Relaxed structures from a DFT study of N on O's site in amorphous In-Ga-Zn oxide (In:Ga:Zn = 4:1:1)

They can include metastable forms and reference structures, such as a clean host or a free molecule. Learned potentials proposed many of the starting structures, and made any amorphous part.

A periodic cell (Ga12In48NO101Zn12, charge +1), relaxed in r2SCAN:
174
Lattice="13.2307 0 0 0 13.2307 0 0 0 13.2307" pbc="T T T"
O 6.019 7.161 0.047
Ga 2.611 9.886 0.099
O 0.796 9.631 0.204
In 8.062 0.321 0.257
O 6.353 12.41 0.291
O 10.98 4.591 0.362
In 7.211 8.821 0.434
Ga 10.895 2.81 0.51
O 3.593 2.124 0.605
In 9.454 5.976 0.715
Ga 12.743 8.284 0.845
In 12.93 11.316 0.924
In 4.405 6.124 1.129
O 11.525 9.725 1.101
O 8.715 10.09 1.085
In 7.143 3.743 1.187
O 1.044 12.96 1.168
O 11.13 7.098 1.404
O 11.395 12.78 1.368
In 1.993 3.366 1.474
O 3.684 12.921 1.499
Zn 5.129 11.639 1.6
O 3.371 10.332 1.684
O 8.337 7.478 1.886
O 0.305 5.013 1.959
In 12.78 1.054 2.081
Ga 4.614 1.166 2.099
O 6.146 9.961 2.057
O 6.226 2.187 2.248
O 10.982 2.323 2.288
O 8.698 4.608 2.314
O 3.191 4.798 2.297
In 10.035 8.786 2.298
O 5.96 5.176 2.371
O 0.433 7.696 2.409
O 8.375 13.078 2.423
Zn 2.258 11.803 2.56
Zn 1.791 6.216 2.838
O 3.592 7.274 2.777
In 7.715 11.058 2.857
O 0.9 2.367 2.98
In 4.504 9.091 2.996
O 0.415 10.856 3.034
In 10.354 12.502 3.141
In 12.106 6.241 3.165
O 3.721 2.2 3.33
O 5.627 12.949 3.261
In 7.463 6.414 3.452
O 9.667 10.507 3.616
In 10.076 3.565 3.714
In 4.803 3.926 3.694
In 7.18 1.122 3.933
O 11.381 8.224 3.88
O 12.125 0.145 3.981
In 0.074 9.064 3.991
O 1.94 12.697 4.23
O 10.564 5.461 4.31
O 5.91 7.887 4.283
O 3.816 10.389 4.419
In 2.37 1.381 4.58
Zn 0.165 3.608 4.573
O 0.457 5.612 4.597
O 8.614 2.478 4.695
O 8.617 7.877 4.844
Zn 4.361 6.898 4.858
O 6.925 10.862 4.881
In 0.166 11.959 4.946
O 9.586 12.993 5.047
O 6.002 2.741 5.072
In 5.062 12 5.095
O 4.035 5.11 5.167
O 7.578 5.309 5.189
O 1.503 8.122 5.194
O 11.623 2.948 5.326
In 10.348 9.276 5.421
O 12.268 10.233 5.614
O 1.328 2.625 5.74
In 11.175 0.901 5.78
Ga 7.582 3.586 5.829
In 7.076 8.943 5.77
O 6.686 0.162 5.906
O 3.838 0.358 5.951
In 9.37 6.186 6.031
Ga 1.016 6.561 6.115
In 2.895 9.488 6.073
In 8.269 12.086 6.32
O 3.789 7.689 6.603
O 1.493 10.956 6.615
O 10.676 7.626 6.699
O 8.839 10.079 6.705
In 5.342 1.661 6.813
O 12.561 12.851 6.776
O 4.41 10.916 6.947
O 9.411 4.276 6.981
Zn 3.705 4.816 6.985
O 1.715 5.139 7.182
In 2.791 12.4 7.372
In 11.263 3.425 7.463
Zn 12.858 10.829 7.51
O 10.253 1.537 7.559
O 3.884 2.982 7.585
O 6.954 3.419 7.602
In 1.702 2.854 7.732
O 0.401 7.258 7.761
O 6.341 8.686 7.782
O 8.193 6.318 8.074
O 12.889 2.427 8.329
O 1.962 0.829 8.352
In 11.732 7.746 8.389
O 8.852 12.282 8.386
O 12.145 5.171 8.497
In 4.635 7.378 8.462
Ga 8.267 4.501 8.567
O 11.464 9.875 8.645
Zn 9.494 10.38 8.578
In 13.003 0.419 8.737
O 5.361 0.811 8.712
O 4.325 5.394 8.815
Ga 0.795 5.583 8.785
Ga 7.555 7.786 8.919
In 5.059 10.546 8.869
Ga 9.736 0.601 9.042
Zn 5.458 3.687 9.018
O 0.312 11.737 9.239
O 3.409 11.907 9.362
Zn 6.954 0.039 9.457
O 1.507 3.851 9.631
O 8.806 8.882 9.626
In 3.524 0.922 9.844
O 9.722 4.016 9.8
O 4.077 8.905 9.75
O 8.325 1.254 10.037
O 11.267 0.365 10.052
O 7.108 4.281 10.138
Ga 11.198 5.072 10.119
O 6.354 11.551 10.068
O 1.775 6.391 10.154
O 10.945 6.932 10.187
O 6.289 7.21 10.199
Zn 1.991 11.033 10.305
O 4.219 2.936 10.433
O 0.838 9.5 10.395
In 12.285 10.575 10.556
In 3.089 4.779 10.676
Ga 9.787 8.139 11.034
O 1.716 1.066 11.216
In 0.499 2.74 11.294
In 8.444 2.949 11.29
O 12.364 4.324 11.269
In 1.324 7.888 11.458
In 4.834 8.057 11.612
O 10.742 9.569 11.574
O 4.424 0.405 11.707
In 6.977 5.857 11.667
In 5.3 11.699 11.873
In 11.149 0.252 12.202
O 2.985 11.302 12.156
O 12.43 11.855 12.16
In 4.981 2.405 12.29
N 4.214 5.557 12.285
O 8.678 7.332 12.264
O 5.793 9.735 12.353
O 5.392 4.581 12.525
O 9.398 12.369 12.456
O 3.03 8.209 12.641
O 13.088 7.139 12.663
O 9.634 1.873 12.77
O 6.992 2.149 12.788
O 1.447 3.945 12.75
O 8.225 4.612 12.785
In 2.564 0.168 12.952
O 12.399 1.873 13.032
Zn 10.073 10.665 13.012
In 12.946 5.156 13.174

A periodic cell (Ga12In48NO101Zn12, charge +1), relaxed in HSE06:
174
Lattice="13.2307 0 0 0 13.2307 0 0 0 13.2307" pbc="T T T"
O 6.01 7.168 0.033
Ga 2.616 9.907 0.101
O 0.81 9.658 0.249
In 8.047 0.325 0.276
O 10.964 4.582 0.31
O 6.34 12.423 0.302
In 7.198 8.816 0.444
Ga 10.89 2.804 0.499
O 3.615 2.146 0.609
In 9.453 5.963 0.712
Ga 12.771 8.292 0.859
In 12.911 11.32 0.929
In 4.409 6.114 1.11
O 11.534 9.707 1.098
O 8.718 10.059 1.075
In 7.153 3.73 1.199
O 1.028 12.959 1.15
O 11.131 7.077 1.408
O 11.396 12.771 1.408
In 2.007 3.359 1.508
O 3.671 12.952 1.507
Zn 5.123 11.666 1.63
O 3.385 10.355 1.685
O 8.339 7.462 1.886
O 0.275 5.033 1.992
In 12.766 1.046 2.09
Ga 4.614 1.187 2.099
O 6.153 9.967 2.061
O 6.245 2.167 2.244
O 11 2.346 2.28
O 8.707 4.594 2.305
O 3.185 4.814 2.293
In 10.046 8.77 2.276
O 5.958 5.157 2.362
O 0.432 7.709 2.431
O 8.365 13.05 2.44
Zn 2.233 11.822 2.547
O 3.61 7.291 2.727
Zn 1.787 6.234 2.812
In 7.733 11.029 2.856
O 0.899 2.349 2.969
In 4.508 9.097 2.983
O 0.405 10.854 3.05
In 12.101 6.245 3.181
In 10.349 12.488 3.159
O 3.719 2.223 3.329
O 5.601 12.962 3.279
In 7.464 6.412 3.45
O 9.67 10.491 3.6
In 10.071 3.555 3.712
In 4.795 3.941 3.697
In 7.164 1.114 3.934
O 11.378 8.227 3.872
O 12.116 0.139 3.992
In 0.063 9.069 4.002
O 1.916 12.709 4.229
O 10.571 5.437 4.311
O 5.927 7.889 4.267
O 3.849 10.368 4.436
In 2.373 1.378 4.567
Zn 0.169 3.612 4.596
O 0.43 5.623 4.627
O 8.596 2.478 4.675
Zn 4.384 6.924 4.878
O 8.62 7.86 4.852
O 6.933 10.855 4.877
In 0.157 11.956 4.946
O 5.99 2.736 5.071
In 5.073 11.989 5.103
O 9.6 12.983 5.059
O 4.081 5.133 5.168
O 7.6 5.296 5.169
O 1.476 8.144 5.225
O 11.626 2.925 5.327
In 10.347 9.259 5.412
O 12.258 10.235 5.61
O 1.389 2.654 5.728
In 11.181 0.889 5.787
Ga 7.57 3.58 5.818
In 7.092 8.938 5.756
O 6.687 0.152 5.899
O 3.834 0.345 5.942
In 9.378 6.167 6.026
Ga 0.994 6.572 6.131
In 2.887 9.505 6.069
In 8.273 12.083 6.312
O 3.787 7.722 6.6
O 1.499 10.97 6.622
O 10.666 7.617 6.693
O 8.853 10.085 6.683
In 5.322 1.651 6.797
O 12.566 12.846 6.778
O 9.439 4.274 6.99
Zn 3.687 4.812 6.97
O 4.404 10.928 6.961
O 1.714 5.152 7.189
In 11.277 3.413 7.448
In 2.79 12.412 7.373
Zn 12.853 10.835 7.513
O 10.271 1.53 7.559
O 3.888 2.985 7.575
O 6.976 3.418 7.593
In 1.71 2.843 7.733
O 6.366 8.64 7.747
O 0.361 7.238 7.776
O 8.209 6.296 8.076
O 12.907 2.407 8.277
O 1.969 0.829 8.365
In 4.662 7.395 8.431
In 11.704 7.741 8.384
O 8.851 12.281 8.37
O 12.148 5.127 8.506
Ga 8.291 4.488 8.569
Zn 9.493 10.366 8.563
In 12.992 0.42 8.733
O 5.343 0.816 8.693
O 11.471 9.861 8.651
O 4.351 5.417 8.787
Ga 0.783 5.565 8.789
Ga 7.561 7.76 8.908
In 5.016 10.579 8.886
Ga 9.725 0.601 9.033
Zn 5.48 3.684 8.998
O 0.28 11.746 9.267
O 3.382 11.918 9.36
Zn 6.936 0.056 9.454
O 1.529 3.843 9.634
O 8.812 8.855 9.607
O 4.115 8.899 9.731
O 9.723 4.014 9.831
In 3.527 0.932 9.852
O 11.257 0.382 10.044
O 8.322 1.258 10.031
O 7.122 4.274 10.137
Ga 11.21 5.053 10.128
O 1.77 6.384 10.143
O 6.316 11.572 10.07
O 10.953 6.918 10.176
O 6.3 7.204 10.203
Zn 1.965 11.07 10.331
O 4.233 2.944 10.423
O 0.84 9.514 10.451
In 3.14 4.812 10.604
In 12.276 10.549 10.567
Ga 9.782 8.115 11.023
O 1.733 1.091 11.243
In 0.53 2.764 11.333
In 8.433 2.945 11.297
O 12.41 4.349 11.27
In 1.343 7.871 11.447
In 4.853 8.075 11.602
O 10.719 9.555 11.556
O 4.428 0.419 11.705
In 6.979 5.85 11.664
In 5.306 11.711 11.89
In 11.124 0.258 12.18
O 2.993 11.329 12.169
O 12.341 11.82 12.176
In 4.976 2.426 12.283
N 4.204 5.548 12.269
O 8.688 7.296 12.251
O 5.808 9.745 12.35
O 5.369 4.606 12.492
O 9.385 12.387 12.486
O 3.041 8.257 12.597
O 13.148 7.138 12.699
O 9.605 1.876 12.784
O 6.976 2.149 12.79
O 1.397 3.921 12.836
O 8.198 4.606 12.798
In 2.577 0.181 12.96
O 12.364 1.849 13.004
Zn 10.069 10.667 12.993
In 12.933 5.164 13.208

A periodic cell (Ga12In48NO101Zn12, net moment 1 μB), relaxed in r2SCAN:
174
Lattice="13.2307 0 0 0 13.2307 0 0 0 13.2307" pbc="T T T"
Ga 2.565 9.983 0.155
In 8.062 0.256 0.28
O 0.759 9.698 0.268
O 6.356 12.331 0.333
Ga 10.962 2.833 0.508
O 11.088 4.619 0.531
In 7.217 8.79 0.455
O 3.513 2.173 0.554
In 9.482 5.972 0.7
Ga 12.71 8.334 0.846
In 4.547 5.89 0.932
In 12.905 11.352 0.953
In 7.156 3.698 1.143
O 11.483 9.767 1.124
O 8.685 10.1 1.117
O 1.066 12.966 1.221
O 11.144 7.133 1.406
O 11.396 12.807 1.375
In 1.92 3.449 1.461
O 3.727 13.002 1.581
O 3.365 10.415 1.732
Zn 5.109 11.631 1.658
O 0.442 5.123 1.881
O 8.355 7.449 1.903
Ga 4.534 1.345 1.97
In 12.787 1.061 2.115
O 6.137 9.867 2.086
O 6.243 2.061 2.183
O 3.266 4.764 2.241
O 3.608 7.335 2.221
O 11.01 2.319 2.288
O 8.699 4.56 2.259
In 10.004 8.796 2.32
Zn 1.922 6.407 2.442
O 0.421 7.74 2.404
O 8.421 13.086 2.41
O 6.004 5.154 2.48
Zn 2.242 11.828 2.59
In 7.614 11.092 2.918
O 0.906 2.398 2.987
In 4.471 8.991 2.971
O 0.39 10.86 3.074
In 10.341 12.465 3.141
In 12.118 6.24 3.155
O 5.863 12.622 3.323
O 3.777 2.208 3.388
In 7.491 6.367 3.45
O 9.614 10.498 3.644
In 10.055 3.543 3.685
In 4.775 3.992 3.736
In 7.152 1.072 3.923
O 11.384 8.226 3.884
O 12.111 0.124 3.989
In 0.081 9.055 4.023
O 10.482 5.47 4.229
O 5.896 7.854 4.325
O 1.936 12.683 4.271
O 3.838 10.257 4.463
In 2.399 1.365 4.582
Zn 0.122 3.569 4.632
O 8.582 2.458 4.659
O 0.209 5.534 4.702
O 8.622 7.841 4.85
O 6.948 10.787 5.015
In 0.153 11.947 4.972
O 5.985 2.732 5.062
In 5.08 11.898 5.148
O 9.569 12.96 5.054
O 3.945 5.149 5.204
O 7.531 5.306 5.223
Zn 4.606 6.849 5.2
O 1.516 8.052 5.187
O 11.566 2.919 5.332
In 10.354 9.252 5.43
O 12.277 10.202 5.646
O 1.288 2.54 5.748
In 11.147 0.874 5.78
Ga 7.577 3.562 5.821
In 7.12 8.887 5.832
O 6.688 0.148 5.943
O 3.856 0.307 5.957
In 9.373 6.146 6.021
Ga 0.93 6.509 6.089
In 2.881 9.424 6.118
In 8.272 12.045 6.346
O 1.497 10.921 6.636
O 10.668 7.587 6.703
O 8.89 10.037 6.744
In 5.335 1.645 6.807
O 3.794 7.675 6.756
O 12.54 12.828 6.783
O 9.357 4.226 6.947
Zn 3.638 4.807 7.03
O 4.388 10.889 6.988
O 1.647 5.091 7.169
In 2.782 12.381 7.396
In 11.203 3.389 7.472
Zn 12.872 10.8 7.536
O 10.225 1.494 7.561
O 3.848 2.957 7.569
O 6.915 3.403 7.596
In 1.67 2.824 7.732
O 0.35 7.234 7.732
O 6.379 8.646 7.827
O 8.212 6.28 8.091
O 12.853 2.407 8.306
O 1.954 0.814 8.37
In 11.703 7.737 8.403
O 8.875 12.231 8.399
O 12.086 5.136 8.487
Ga 8.218 4.463 8.566
In 4.692 7.339 8.585
Zn 9.518 10.352 8.606
In 12.987 0.41 8.733
O 11.485 9.857 8.675
O 5.35 0.916 8.768
O 4.29 5.356 8.824
Ga 0.718 5.556 8.753
In 5.066 10.541 8.899
Ga 9.735 0.548 9.047
Zn 5.413 3.627 9.03
Ga 7.594 7.74 8.968
O 0.319 11.745 9.24
O 3.422 11.929 9.393
Zn 6.909 0.084 9.509
O 1.465 3.817 9.628
O 9.703 3.975 9.742
O 8.845 8.849 9.652
O 4.091 8.921 9.768
In 3.505 0.939 9.889
O 8.335 1.238 10.015
O 11.268 0.337 10.058
Ga 11.154 5.051 10.112
O 1.606 6.356 10.147
O 6.338 11.585 10.089
O 7.061 4.212 10.162
O 10.951 6.911 10.211
O 6.322 7.152 10.217
Zn 1.997 11.074 10.347
O 0.848 9.544 10.409
O 4.184 2.982 10.504
In 12.295 10.602 10.582
In 3.019 4.797 10.676
Ga 9.818 8.135 11.082
O 1.717 1.068 11.235
In 0.489 2.738 11.312
In 8.495 2.906 11.29
O 12.267 4.27 11.301
In 1.357 7.907 11.423
In 4.818 8.073 11.645
O 10.762 9.588 11.593
O 4.455 0.434 11.743
In 6.916 5.737 11.725
In 5.294 11.693 11.912
N 3.917 6.079 12.049
In 11.169 0.261 12.221
O 2.971 11.394 12.205
O 12.491 11.905 12.165
In 5.061 2.42 12.303
O 8.73 7.354 12.32
O 5.829 9.721 12.347
O 9.418 12.36 12.453
O 13.092 7.214 12.648
O 2.979 8.429 12.564
O 9.756 1.883 12.729
O 7.095 2.01 12.744
O 1.475 4.02 12.681
O 8.382 4.584 12.699
In 2.567 0.205 12.989
O 5.639 4.334 13
Zn 10.034 10.649 13.039
O 12.486 1.888 13.071
In 12.965 5.226 13.108
O 6.107 7.086 13.226

A periodic cell (Ga12In48NO101Zn12, net moment 1 μB), relaxed in HSE06:
174
Lattice="13.2307 0 0 0 13.2307 0 0 0 13.2307" pbc="T T T"
Ga 2.576 9.992 0.159
In 8.044 0.255 0.293
O 0.777 9.716 0.312
O 6.344 12.331 0.343
Ga 10.961 2.826 0.491
O 11.078 4.612 0.481
In 7.197 8.788 0.469
O 3.518 2.195 0.554
In 9.484 5.957 0.703
In 4.555 5.888 0.92
Ga 12.729 8.339 0.86
In 12.891 11.354 0.946
In 7.149 3.697 1.145
O 11.489 9.753 1.115
O 8.684 10.068 1.1
O 1.054 12.964 1.204
O 11.151 7.115 1.412
O 11.399 12.797 1.403
In 1.914 3.47 1.495
O 3.72 13.038 1.603
O 3.378 10.434 1.736
Zn 5.101 11.66 1.687
O 0.429 5.142 1.905
O 8.36 7.433 1.902
Ga 4.523 1.386 1.969
In 12.775 1.052 2.12
O 6.147 9.868 2.097
O 6.245 2.055 2.188
O 8.7 4.543 2.247
O 3.269 4.787 2.235
O 3.623 7.361 2.177
O 11.027 2.34 2.275
In 10.009 8.786 2.296
Zn 1.93 6.433 2.42
O 0.421 7.751 2.424
O 8.414 13.069 2.415
O 6.005 5.149 2.485
Zn 2.217 11.842 2.582
In 7.616 11.082 2.926
O 0.901 2.384 2.973
In 4.48 8.997 2.964
O 0.383 10.859 3.088
In 10.332 12.452 3.146
In 12.123 6.245 3.167
O 5.878 12.6 3.35
O 3.772 2.24 3.394
In 7.488 6.365 3.449
O 9.604 10.486 3.623
In 10.045 3.531 3.672
In 4.778 4.009 3.745
In 7.138 1.067 3.925
O 11.379 8.233 3.87
O 12.094 0.116 3.993
In 0.069 9.062 4.029
O 10.502 5.439 4.223
O 5.909 7.848 4.312
O 1.905 12.705 4.267
O 3.869 10.235 4.482
In 2.397 1.369 4.567
O 8.572 2.45 4.642
Zn 0.12 3.574 4.661
O 0.186 5.546 4.732
O 8.629 7.818 4.851
O 6.955 10.775 5.028
In 0.139 11.949 4.966
O 5.983 2.724 5.069
O 9.573 12.944 5.058
O 3.999 5.169 5.214
O 7.565 5.285 5.204
Zn 4.614 6.886 5.232
O 1.482 8.077 5.221
In 5.096 11.883 5.167
O 11.57 2.891 5.332
In 10.354 9.235 5.417
O 12.265 10.207 5.638
O 1.354 2.585 5.74
In 11.14 0.859 5.779
Ga 7.579 3.55 5.819
In 7.141 8.873 5.813
O 6.688 0.138 5.945
O 3.853 0.295 5.944
In 9.392 6.12 6.007
Ga 0.907 6.523 6.11
In 2.867 9.443 6.117
In 8.275 12.037 6.34
O 1.501 10.94 6.64
O 10.667 7.573 6.686
O 8.907 10.037 6.721
In 5.317 1.634 6.796
O 3.779 7.71 6.763
O 12.542 12.827 6.776
O 9.383 4.212 6.948
Zn 3.621 4.801 7.019
O 4.38 10.905 7.007
O 1.646 5.108 7.18
In 2.776 12.401 7.392
In 11.22 3.373 7.455
Zn 12.863 10.808 7.533
O 10.246 1.482 7.562
O 3.855 2.96 7.57
O 6.939 3.398 7.595
In 1.677 2.818 7.738
O 0.312 7.219 7.752
O 6.41 8.563 7.775
O 8.254 6.25 8.098
O 12.872 2.392 8.266
O 1.956 0.818 8.381
In 11.671 7.732 8.395
O 8.874 12.225 8.383
O 12.09 5.095 8.49
Ga 8.247 4.444 8.57
In 4.723 7.357 8.558
Zn 9.513 10.335 8.591
In 12.966 0.412 8.724
O 5.32 0.901 8.748
O 11.487 9.844 8.673
O 4.314 5.38 8.8
Ga 0.708 5.547 8.761
In 5.001 10.589 8.929
Ga 9.719 0.546 9.039
Zn 5.437 3.634 9.016
Ga 7.605 7.702 8.951
O 0.28 11.756 9.259
O 3.378 11.943 9.393
Zn 6.883 0.1 9.516
O 1.486 3.815 9.634
O 8.847 8.819 9.632
O 9.707 3.966 9.769
O 4.133 8.915 9.754
In 3.502 0.952 9.901
O 11.253 0.352 10.049
O 8.325 1.239 10.009
Ga 11.166 5.032 10.114
O 1.613 6.359 10.137
O 6.294 11.603 10.101
O 7.077 4.211 10.166
O 10.959 6.898 10.195
O 6.334 7.14 10.214
Zn 1.956 11.117 10.38
O 4.203 2.994 10.499
O 0.839 9.561 10.457
In 3.067 4.829 10.603
In 12.276 10.581 10.583
Ga 9.813 8.11 11.068
O 1.737 1.092 11.262
In 0.52 2.761 11.35
In 8.484 2.9 11.298
O 12.314 4.296 11.293
In 1.366 7.901 11.412
In 4.829 8.07 11.636
O 10.733 9.579 11.57
O 4.46 0.448 11.743
In 6.942 5.741 11.725
In 5.291 11.696 11.936
N 3.914 6.082 12.035
In 11.148 0.266 12.199
O 2.978 11.419 12.224
O 12.421 11.877 12.17
In 5.056 2.436 12.303
O 8.744 7.308 12.303
O 5.823 9.718 12.353
O 2.985 8.466 12.52
O 9.406 12.376 12.479
O 9.743 1.884 12.725
O 1.439 4.014 12.75
O 8.368 4.57 12.711
O 13.139 7.217 12.676
O 7.083 2.002 12.75
In 2.581 0.223 13.005
O 12.462 1.868 13.041
O 5.644 4.337 13.008
Zn 10.024 10.647 13.02
In 12.957 5.238 13.13
O 6.11 7.086 13.211

A periodic cell (Ga12In48NO101Zn12, charge -1), relaxed in r2SCAN:
174
Lattice="13.2307 0 0 0 13.2307 0 0 0 13.2307" pbc="T T T"
O 5.488 4.12 0.035
O 6.135 7.088 0.085
Ga 2.554 9.971 0.178
In 8.058 0.267 0.285
O 10.972 4.659 0.291
O 0.748 9.701 0.29
O 6.358 12.33 0.333
In 7.267 8.773 0.432
Ga 10.95 2.878 0.488
O 3.409 2.1 0.558
In 9.39 6.007 0.63
In 4.503 5.905 0.875
Ga 12.707 8.321 0.852
In 12.892 11.354 0.96
O 11.478 9.758 1.116
In 7.145 3.688 1.185
O 8.687 10.13 1.152
O 1.055 12.961 1.247
In 1.885 3.446 1.435
O 11.149 7.103 1.408
O 11.389 12.82 1.385
O 3.73 12.973 1.601
Zn 5.121 11.615 1.661
O 3.357 10.402 1.752
O 0.362 5.089 1.856
Ga 4.503 1.339 1.965
O 8.369 7.45 1.961
In 12.778 1.078 2.109
O 6.139 9.86 2.085
O 6.241 1.988 2.159
O 8.747 4.511 2.197
O 3.215 4.778 2.219
O 3.598 7.316 2.241
O 11.065 2.407 2.27
In 10.013 8.781 2.314
O 0.429 7.722 2.408
O 8.433 13.084 2.42
O 6 5.176 2.527
Zn 1.903 6.378 2.463
Zn 2.246 11.82 2.603
In 7.623 11.074 2.922
O 0.91 2.396 2.991
In 4.479 8.973 2.961
O 0.387 10.851 3.083
In 12.1 6.233 3.153
In 10.345 12.447 3.154
O 5.881 12.584 3.332
O 3.77 2.222 3.382
In 7.439 6.421 3.481
In 10.044 3.554 3.685
In 4.743 4.02 3.721
O 9.632 10.484 3.659
In 7.144 1.055 3.905
O 11.396 8.222 3.888
O 12.115 0.13 3.987
In 0.099 9.041 4.029
O 10.487 5.466 4.255
O 1.941 12.677 4.285
O 5.894 7.868 4.366
O 3.853 10.232 4.473
In 2.402 1.363 4.579
O 8.583 2.442 4.641
Zn 0.125 3.564 4.614
O 0.233 5.533 4.676
O 8.618 7.845 4.888
O 5.976 2.731 5.021
O 6.972 10.787 5.034
In 0.153 11.944 4.97
O 9.594 12.953 5.069
O 3.901 5.173 5.187
O 7.556 5.293 5.207
Zn 4.593 6.862 5.227
O 1.538 8.041 5.196
In 5.093 11.876 5.15
O 11.571 2.92 5.328
In 10.364 9.244 5.436
O 12.295 10.195 5.648
O 1.276 2.525 5.745
In 11.164 0.877 5.786
Ga 7.57 3.55 5.787
O 6.703 0.148 5.945
O 3.87 0.3 5.95
In 7.133 8.9 5.875
In 9.372 6.143 6.04
Ga 0.931 6.498 6.085
In 2.904 9.411 6.138
In 8.291 12.049 6.361
O 1.518 10.91 6.64
O 10.678 7.584 6.715
In 5.35 1.645 6.779
O 3.832 7.685 6.806
O 8.922 10.046 6.757
O 12.56 12.829 6.785
O 9.368 4.223 6.964
Zn 3.646 4.828 7.022
O 4.41 10.896 6.993
O 1.639 5.082 7.162
In 2.797 12.375 7.395
O 3.852 2.957 7.523
O 6.92 3.371 7.543
In 11.22 3.4 7.464
Zn 12.901 10.794 7.537
O 10.254 1.501 7.571
In 1.685 2.831 7.722
O 0.352 7.227 7.724
O 6.408 8.703 7.866
O 8.182 6.275 8.064
O 12.871 2.417 8.31
O 1.967 0.816 8.355
In 11.714 7.743 8.416
O 8.927 12.234 8.399
O 12.072 5.148 8.485
Ga 8.179 4.453 8.555
Zn 9.569 10.363 8.613
In 13.007 0.417 8.738
In 4.726 7.331 8.65
O 11.534 9.863 8.678
O 5.36 1.014 8.789
O 4.319 5.336 8.781
Ga 0.716 5.545 8.758
In 5.123 10.524 8.892
Zn 5.361 3.51 9.01
Ga 7.629 7.741 8.987
Ga 9.751 0.558 9.057
O 0.368 11.753 9.231
O 3.459 11.938 9.386
Zn 6.9 0.155 9.542
O 1.508 3.831 9.614
O 8.903 8.843 9.638
O 9.656 4.028 9.778
O 4.09 8.955 9.78
In 3.488 0.928 9.898
O 8.36 1.267 10.017
O 11.29 0.334 10.062
O 6.976 4.118 10.103
Ga 11.135 5.068 10.116
O 1.604 6.365 10.136
O 6.35 11.637 10.076
O 10.965 6.933 10.238
O 6.354 7.179 10.195
Zn 2.064 11.036 10.338
O 0.884 9.545 10.438
O 4.142 2.942 10.538
In 12.356 10.65 10.591
In 3.057 4.844 10.679
Ga 9.87 8.2 11.105
O 1.691 1.051 11.229
O 12.329 4.297 11.229
In 0.53 2.765 11.295
In 8.457 2.961 11.31
In 1.406 7.893 11.437
O 10.785 9.699 11.55
O 4.423 0.388 11.75
In 6.394 5.524 11.672
In 4.819 8.081 11.674
N 4.246 6.016 11.866
In 5.309 11.679 11.911
In 11.175 0.285 12.227
O 2.969 11.37 12.216
O 12.544 11.963 12.178
In 5.018 2.34 12.333
O 5.866 9.723 12.324
O 8.88 7.62 12.493
O 9.43 12.38 12.468
O 8.147 4.701 12.636
O 13.101 7.23 12.638
O 2.987 8.405 12.633
O 9.743 1.911 12.729
O 7.084 1.978 12.701
O 1.482 4.072 12.667
In 2.53 0.168 12.994
Zn 10.014 10.652 13.045
O 12.487 1.929 13.071
In 12.922 5.242 13.077
